Relaxed crystal structures

GdMg2P2 (P-3m1), relaxed in r2SCAN:
{"group": "P-3m1", "cell": {"a": 4.192, "c": 6.823}, "sites": [["Gd", "1a", 0, 0, 0], ["Mg", "2d", "1/3", "2/3", 0.362], ["P", "2d", "1/3", "2/3", 0.7498]]}

CaAl2Si2 (P-3m1), no spin, relaxed in r2SCAN:
{"group": "P-3m1", "cell": {"a": 4.139, "c": 7.102}, "sites": [["Ca", "1a", 0, 0, 0], ["Al", "2d", "1/3", "2/3", 0.3712], ["Si", "2d", "1/3", "2/3", 0.7346]]}

Gd2NH2 (P-3m1), relaxed in r2SCAN:
{"group": "P-3m1", "cell": {"a": 3.599, "c": 5.941}, "sites": [["N", "1a", 0, 0, 0], ["H", "2d", "1/3", "2/3", 0.3827], ["Gd", "2d", "1/3", "2/3", 0.7684]]}

GdMg2N2 (P-3m1), relaxed in r2SCAN:
{"group": "P-3m1", "cell": {"a": 3.499, "c": 6.293}, "sites": [["Gd", "1a", 0, 0, 0], ["Mg", "2d", "1/3", "2/3", 0.362], ["N", "2d", "1/3", "2/3", 0.7239]]}

Gd2NF2 (P-3m1), relaxed in r2SCAN:
{"group": "P-3m1", "cell": {"a": 3.59, "c": 6.577}, "sites": [["N", "1a", 0, 0, 0], ["F", "2d", "1/3", "2/3", 0.3849], ["Gd", "2d", "1/3", "2/3", 0.7958]]}

GdAl2C2 (P-3m1), relaxed in r2SCAN:
{"group": "P-3m1", "cell": {"a": 3.467, "c": 6.258}, "sites": [["Gd", "1a", 0, 0, 0], ["Al", "2d", "1/3", "2/3", 0.3644], ["C", "2d", "1/3", "2/3", 0.7064]]}
